Relaxed surfaces of NiPd3 (P4/mmm)

Miller indices refer to the conventional cell with roughly a = 2.7 Å, c = 7.5 Å. A slab's termination, or an adsorbate's site, needn't be the most stable one. Unless it was free, the lattice is the bulk crystal's, which may come from another functional.

A (102) slab (5 Ni and 15 Pd atoms, net moment 9.9 μB), relaxed in r2SCAN:
20
Lattice="2.7472 0 0 0 9.2131 0 0 0 23.2972" pbc="T T F"
Pd 1.374 0.495 7.162
Pd 0 2.936 7.261
Pd 1.374 5.379 7.301
Ni 0 7.535 7.27
Ni 0 5.917 9.398
Pd 1.374 8.128 9.374
Pd 0 1.322 9.461
Pd 1.374 3.726 9.541
Pd 1.374 6.458 11.519
Ni 0 4.298 11.649
Pd 0 8.905 11.649
Pd 1.374 2.138 11.778
Pd 1.374 4.87 13.757
Pd 0 7.274 13.836
Pd 1.374 0.469 13.923
Ni 0 2.68 13.899
Ni 0 1.062 16.027
Pd 1.374 3.217 15.996
Pd 0 5.66 16.037
Pd 1.374 8.102 16.136

A (001) slab (2 Ni and 6 Pd atoms, net moment 3.8 μB), relaxed in r2SCAN with the first 4 atoms held:
8
Lattice="2.7472 0 0 0 2.7472 0 0 0 27.0575" pbc="T T F"
Pd 1.374 1.374 10.508
Pd 0 0 12.522
Pd 1.374 1.374 14.536
Ni 0 0 16.22
Pd 1.374 1.374 7.157
Ni 0 0 8.823
Pd 1.374 1.374 17.888
Pd 0 0 19.865

A (101) slab (8 Ni and 24 Pd atoms, net moment 15.9 μB), relaxed in r2SCAN:
32
Lattice="2.7472 0 0 0 15.7786 0 0 0 24.5809" pbc="T T F"
Ni 0 15.645 7.397
Pd 1.374 13.559 7.758
Pd 1.374 5.997 8.045
Pd 0 11.217 8.375
Pd 0 3.616 8.481
Pd 1.374 1.292 8.939
Pd 1.374 8.872 8.938
Ni 0 14.815 9.596
Ni 0 6.948 9.912
Pd 1.374 12.676 10.321
Pd 1.374 4.87 10.548
Pd 0 10.31 10.94
Pd 0 2.526 11.043
Pd 1.374 0.137 11.479
Pd 1.374 8.054 11.707
Ni 0 13.852 12.146
Ni 0 5.99 12.435
Pd 1.374 11.788 12.874
Pd 1.374 3.926 13.102
Pd 0 1.537 13.538
Pd 0 9.532 13.641
Pd 1.374 14.971 14.033
Pd 1.374 7.166 14.26
Ni 0 12.893 14.669
Ni 0 5.027 14.985
Pd 1.374 2.771 15.642
Pd 1.374 10.97 15.643
Pd 0 0.447 16.1
Pd 0 8.625 16.206
Pd 1.374 13.844 16.536
Pd 1.374 6.283 16.823
Ni 0 4.197 17.184

A (103) slab (12 Ni and 36 Pd atoms, net moment 23.7 μB), relaxed in r2SCAN:
48
Lattice="2.7472 0 0 0 22.1464 0 0 0 25.2886" pbc="T T F"
Pd 0 2.512 7.246
Pd 1.374 4.863 7.739
Pd 1.374 15.963 7.737
Ni 0 6.962 8.118
Ni 0 18.058 8.072
Pd 1.374 9.106 8.442
Pd 1.374 20.188 8.361
Pd 0 0.394 8.897
Pd 0 11.446 9.039
Pd 1.374 13.782 9.467
Pd 1.374 2.751 9.584
Ni 0 4.926 9.896
Ni 0 15.97 9.851
Pd 1.374 18.181 10.236
Pd 1.374 7.1 10.293
Pd 0 20.545 10.764
Pd 0 9.451 10.857
Pd 1.374 0.73 11.364
Pd 1.374 11.807 11.464
Ni 0 13.977 11.648
Ni 0 2.88 11.749
Pd 1.374 16.144 12.021
Pd 1.374 5.031 12.079
Pd 0 18.501 12.614
Pd 0 7.39 12.675
Pd 1.374 20.86 13.21
Pd 1.374 9.747 13.268
Ni 0 0.865 13.54
Ni 0 11.914 13.641
Pd 1.374 14.084 13.824
Pd 1.374 3.015 13.924
Pd 0 16.44 14.431
Pd 0 5.347 14.524
Pd 1.374 18.791 14.996
Pd 1.374 7.711 15.052
Ni 0 9.921 15.437
Ni 0 20.965 15.392
Pd 1.374 0.994 15.705
Pd 1.374 12.109 15.822
Pd 0 14.445 16.249
Pd 0 3.351 16.392
Pd 1.374 16.785 16.846
Pd 1.374 5.704 16.927
Ni 0 7.833 17.217
Ni 0 18.929 17.171
Pd 1.374 21.028 17.55
Pd 1.374 9.929 17.552
Pd 0 1.233 18.043
